Relaxed surfaces of Ti2N (Fd-3m)

Miller indices refer to the conventional cell with roughly a = 8.4 Å. A slab's termination, or an adsorbate's site, needn't be the most stable one. Unless it was free, the lattice is the bulk crystal's, which may come from another functional.

A (100) slab (12 N and 24 Ti atoms), relaxed in r2SCAN:
36
Lattice="5.9394 0 0 0 5.9394 0 0 0 25.2422" pbc="T T F"
N 0.008 0 7.243
N 2.962 0 7.243
Ti 1.485 1.389 7.471
Ti 4.455 1.408 7.48
Ti 4.455 4.532 7.48
Ti 1.485 4.551 7.471
Ti 2.982 0 9.441
Ti 5.927 0 9.441
N 1.485 1.469 9.498
Ti 0.042 2.97 9.457
Ti 2.927 2.97 9.457
N 1.485 4.47 9.498
Ti 1.485 1.526 11.537
Ti 1.485 4.414 11.537
Ti 4.455 1.517 11.6
N 2.977 2.97 11.559
N 5.932 2.97 11.559
Ti 4.455 4.422 11.6
Ti 3.002 2.97 13.642
Ti 5.907 2.97 13.642
Ti 3.011 0 13.705
Ti 5.898 0 13.705
N 4.455 1.492 13.683
N 4.455 4.447 13.683
N 0.015 0 15.744
N 2.954 0 15.744
Ti 4.455 1.443 15.785
Ti 1.485 1.497 15.801
Ti 1.485 4.442 15.801
Ti 4.455 4.497 15.785
Ti 0.096 0 17.771
Ti 2.874 0 17.771
Ti 0.077 2.97 17.762
Ti 2.892 2.97 17.762
N 1.485 1.477 17.999
N 1.485 4.462 17.999

A (100) slab with Cl added as an adsorbate (1 Cl, 24 N and 48 Ti atoms), relaxed in r2SCAN with the first 36 atoms held:
73
Lattice="5.9394 5.9394 0 -5.9394 5.9394 0 0 0 25.2422" pbc="T T F"
N -5.932 5.939 5.993
N -2.977 5.939 5.993
N 0.008 5.939 5.993
N 2.962 5.939 5.993
Ti -1.485 4.532 6.23
Ti 4.455 4.532 6.23
Ti -4.455 4.551 6.221
Ti 1.485 4.551 6.221
Ti -4.455 7.328 6.221
Ti -1.485 7.347 6.23
Ti 1.485 7.328 6.221
Ti 4.455 7.347 6.23
Ti 0.042 2.97 8.207
Ti 2.927 2.97 8.207
N -4.455 4.47 8.248
N 1.485 4.47 8.248
Ti -2.957 5.939 8.191
Ti -0.012 5.939 8.191
Ti 2.982 5.939 8.191
Ti 5.927 5.939 8.191
N -4.455 7.409 8.248
N 1.485 7.409 8.248
Ti 0.042 8.909 8.207
Ti 2.927 8.909 8.207
Ti 1.485 1.526 10.287
N -2.962 2.97 10.309
N -0.008 2.97 10.309
Ti 1.485 4.414 10.287
Ti 1.485 7.465 10.287
N -2.962 8.909 10.309
N -0.008 8.909 10.309
Ti 1.485 10.353 10.287
Ti -1.485 1.517 10.35
Ti -1.485 4.422 10.35
Ti -1.485 7.457 10.35
Ti -1.485 10.361 10.35
N -1.485 1.487 12.421
Ti -2.937 2.973 12.385
Ti -0.033 2.973 12.385
N -1.485 4.445 12.437
Ti 3.001 5.938 12.45
Ti 5.909 5.938 12.449
N -1.485 7.432 12.439
Ti -2.938 8.91 12.398
Ti -0.032 8.91 12.398
N -1.485 10.387 12.439
Ti -2.927 5.936 12.464
Ti -0.042 5.936 12.464
Ti 4.455 4.526 14.542
N -2.985 5.936 14.507
N 0.015 5.935 14.507
N -5.924 5.951 14.511
N 2.954 5.951 14.512
Ti -1.485 7.369 14.53
Ti 4.455 7.381 14.482
Ti 1.474 1.498 14.566
Ti 1.489 4.443 14.553
Ti -1.485 4.469 14.556
Ti 1.496 7.437 14.566
Ti 1.481 10.382 14.553
Ti 2.907 2.981 16.499
Ti -3.064 5.94 16.529
Ti 0.095 5.94 16.529
Ti 0.064 8.92 16.501
Ti 0.105 2.973 16.614
Ti -5.858 5.962 16.564
Ti 2.888 5.962 16.564
Ti 2.866 8.913 16.614
N -4.465 4.467 16.752
N 1.496 4.467 16.752
N -4.412 7.425 16.754
N 1.443 7.425 16.755
Cl 4.455 7.366 18.115

A (100) slab with Cl added as an adsorbate (1 Cl, 24 N and 48 Ti atoms), relaxed in r2SCAN with the first 36 atoms held:
73
Lattice="5.9394 5.9394 0 -5.9394 5.9394 0 0 0 25.2422" pbc="T T F"
N -5.932 5.939 5.993
N -2.977 5.939 5.993
N 0.008 5.939 5.993
N 2.962 5.939 5.993
Ti -1.485 4.532 6.23
Ti 4.455 4.532 6.23
Ti -4.455 4.551 6.221
Ti 1.485 4.551 6.221
Ti -4.455 7.328 6.221
Ti -1.485 7.347 6.23
Ti 1.485 7.328 6.221
Ti 4.455 7.347 6.23
Ti 0.042 2.97 8.207
Ti 2.927 2.97 8.207
N -4.455 4.47 8.248
N 1.485 4.47 8.248
Ti -2.957 5.939 8.191
Ti -0.012 5.939 8.191
Ti 2.982 5.939 8.191
Ti 5.927 5.939 8.191
N -4.455 7.409 8.248
N 1.485 7.409 8.248
Ti 0.042 8.909 8.207
Ti 2.927 8.909 8.207
Ti 1.485 1.526 10.287
N -2.962 2.97 10.309
N -0.008 2.97 10.309
Ti 1.485 4.414 10.287
Ti 1.485 7.465 10.287
N -2.962 8.909 10.309
N -0.008 8.909 10.309
Ti 1.485 10.353 10.287
Ti -1.485 1.517 10.35
Ti -1.485 4.422 10.35
Ti -1.485 7.457 10.35
Ti -1.485 10.361 10.35
N -1.485 1.491 12.43
Ti -2.927 2.97 12.387
Ti -0.042 2.97 12.387
N -1.485 4.448 12.43
N -1.485 7.429 12.436
Ti -2.935 8.909 12.397
Ti -0.034 8.909 12.397
N -1.485 10.39 12.436
Ti -2.929 5.936 12.462
Ti -0.041 5.936 12.462
Ti 3.01 5.943 12.462
Ti 5.899 5.943 12.462
N 0.013 0.016 14.5
Ti 4.455 4.511 14.532
N -2.983 5.923 14.5
N 0.013 5.923 14.5
N 2.957 5.956 14.5
Ti -1.485 7.368 14.532
Ti 1.483 1.507 14.553
Ti 1.483 4.432 14.553
Ti -1.485 4.468 14.55
Ti 1.486 7.447 14.553
Ti 4.455 7.411 14.55
Ti 1.486 10.372 14.553
Ti 2.877 2.97 16.503
Ti -5.835 5.919 16.504
Ti 2.865 5.919 16.504
Ti -3.074 5.959 16.504
Ti 0.104 5.959 16.504
Ti 0.092 8.909 16.503
Ti 0.054 2.97 16.698
Ti 2.915 8.909 16.698
N 1.466 1.484 16.755
N -4.435 4.455 16.755
N 1.466 4.455 16.755
N 1.504 7.423 16.755
Cl -1.485 2.97 18.618

A (100) slab with OH added as an adsorbate (1 H, 24 N, 1 O and 48 Ti atoms), relaxed in r2SCAN with the first 36 atoms held:
74
Lattice="5.9394 5.9394 0 -5.9394 5.9394 0 0 0 25.2422" pbc="T T F"
N -5.932 5.939 5.993
N -2.977 5.939 5.993
N 0.008 5.939 5.993
N 2.962 5.939 5.993
Ti -1.485 4.532 6.23
Ti 4.455 4.532 6.23
Ti -4.455 4.551 6.221
Ti 1.485 4.551 6.221
Ti -4.455 7.328 6.221
Ti -1.485 7.347 6.23
Ti 1.485 7.328 6.221
Ti 4.455 7.347 6.23
Ti 0.042 2.97 8.207
Ti 2.927 2.97 8.207
N -4.455 4.47 8.248
N 1.485 4.47 8.248
Ti -2.957 5.939 8.191
Ti -0.012 5.939 8.191
Ti 2.982 5.939 8.191
Ti 5.927 5.939 8.191
N -4.455 7.409 8.248
N 1.485 7.409 8.248
Ti 0.042 8.909 8.207
Ti 2.927 8.909 8.207
Ti 1.485 1.526 10.287
N -2.962 2.97 10.309
N -0.008 2.97 10.309
Ti 1.485 4.414 10.287
Ti 1.485 7.465 10.287
N -2.962 8.909 10.309
N -0.008 8.909 10.309
Ti 1.485 10.353 10.287
Ti -1.485 1.517 10.35
Ti -1.485 4.422 10.35
Ti -1.485 7.457 10.35
Ti -1.485 10.361 10.35
Ti -2.941 2.978 12.383
Ti -0.028 2.978 12.384
N -1.485 4.448 12.441
Ti 2.997 5.933 12.446
Ti 5.913 5.933 12.446
N -1.485 7.431 12.445
N 4.455 7.423 12.409
Ti -2.938 8.909 12.397
Ti -0.032 8.909 12.398
N -1.485 10.386 12.438
Ti -2.927 5.937 12.474
Ti -0.043 5.938 12.475
Ti 4.455 7.382 14.442
Ti 4.454 4.516 14.544
N -2.986 5.937 14.52
N 0.016 5.937 14.52
N -5.927 5.951 14.505
N 2.957 5.951 14.505
Ti -1.485 7.366 14.545
Ti 1.466 1.507 14.579
Ti -1.485 4.46 14.564
Ti 1.492 4.451 14.573
Ti 1.504 7.446 14.579
Ti 1.477 10.391 14.573
Ti 2.897 2.986 16.526
Ti -3.071 5.934 16.545
Ti 0.101 5.933 16.545
Ti 0.072 8.926 16.525
Ti 0.074 2.954 16.609
Ti -5.878 5.975 16.56
Ti 2.908 5.974 16.56
Ti 2.895 8.894 16.608
N -4.467 4.469 16.761
N 1.497 4.469 16.762
N -4.426 7.427 16.778
N 1.456 7.427 16.777
O 4.454 7.38 17.524
H 4.452 7.347 18.492

A (100) slab with OH added as an adsorbate (1 H, 24 N, 1 O and 48 Ti atoms), relaxed in r2SCAN with the first 36 atoms held:
74
Lattice="5.9394 5.9394 0 -5.9394 5.9394 0 0 0 25.2422" pbc="T T F"
N -5.932 5.939 5.993
N -2.977 5.939 5.993
N 0.008 5.939 5.993
N 2.962 5.939 5.993
Ti -1.485 4.532 6.23
Ti 4.455 4.532 6.23
Ti -4.455 4.551 6.221
Ti 1.485 4.551 6.221
Ti -4.455 7.328 6.221
Ti -1.485 7.347 6.23
Ti 1.485 7.328 6.221
Ti 4.455 7.347 6.23
Ti 0.042 2.97 8.207
Ti 2.927 2.97 8.207
N -4.455 4.47 8.248
N 1.485 4.47 8.248
Ti -2.957 5.939 8.191
Ti -0.012 5.939 8.191
Ti 2.982 5.939 8.191
Ti 5.927 5.939 8.191
N -4.455 7.409 8.248
N 1.485 7.409 8.248
Ti 0.042 8.909 8.207
Ti 2.927 8.909 8.207
Ti 1.485 1.526 10.287
N -2.962 2.97 10.309
N -0.008 2.97 10.309
Ti 1.485 4.414 10.287
Ti 1.485 7.465 10.287
N -2.962 8.909 10.309
N -0.008 8.909 10.309
Ti 1.485 10.353 10.287
Ti -1.485 1.517 10.35
Ti -1.485 4.422 10.35
Ti -1.485 7.457 10.35
Ti -1.485 10.361 10.35
N -1.485 1.49 12.436
Ti -2.936 2.97 12.397
Ti -0.034 2.97 12.397
N -1.485 4.45 12.436
N -1.485 7.428 12.426
Ti -2.928 8.909 12.39
Ti -0.041 8.909 12.39
N -1.485 10.389 12.428
Ti -2.929 5.941 12.462
Ti -0.04 5.941 12.462
Ti 3.01 5.938 12.463
Ti 5.899 5.938 12.463
Ti -1.485 4.511 14.533
N 2.957 5.925 14.501
N -2.981 5.953 14.5
N 0.012 5.953 14.499
Ti -1.485 7.41 14.54
Ti 4.455 7.365 14.534
N 0.013 11.864 14.501
Ti 1.49 1.506 14.553
Ti 1.489 4.437 14.558
Ti 4.455 4.462 14.551
Ti 1.48 7.444 14.553
Ti 1.481 10.377 14.558
Ti 0.105 2.969 16.505
Ti -3.073 5.911 16.507
Ti 0.103 5.911 16.506
Ti -5.837 5.962 16.504
Ti 2.867 5.961 16.504
Ti 2.864 8.908 16.505
Ti 2.967 2.97 16.707
Ti 0.004 8.909 16.707
N 1.519 4.447 16.756
N -4.414 7.43 16.761
N 1.444 7.429 16.761
N 1.451 10.387 16.756
O -1.485 8.95 18.109
H -1.485 8.167 18.674
